Relaxed structures from a DFT study of gaseous IrCl2(OH); name: dichloro(hydroxo)iridium

They can include metastable forms and fragments. An ion may have rearranged or come apart. Learned potentials proposed many of the starting structures.

The neutral form of IrCl2(OH) (2 Cl, 1 H, 1 Ir and 1 O atoms, singlet), relaxed in ωB97X-D3(BJ):
5
pbc="F F F"
Ir -0.388 -0.108 0.303
Cl -1.915 1.284 -0.368
Cl 0.391 0.421 2.262
O 0.61 -1.058 -0.88
H 1.303 -0.539 -1.316

The cation of IrCl2(OH) (2 Cl, 1 H, 1 Ir and 1 O atoms, charge +1, doublet), relaxed in ωB97X-D3(BJ):
5
pbc="F F F"
Ir -0.367 0.026 0.298
Cl -1.922 1.217 -0.47
Cl 0.297 0.091 2.296
O 0.624 -0.916 -0.865
H 1.369 -0.418 -1.26

The anion of IrCl2(OH) (2 Cl, 1 H, 1 Ir and 1 O atoms, charge -1, doublet), relaxed in ωB97X-D3(BJ):
5
pbc="F F F"
Ir -0.528 0.197 -0.35
Cl -2.506 1.357 -0.113
Cl 0.446 0.194 1.69
O 0.987 -0.807 -0.98
H 1.602 -0.941 -0.247
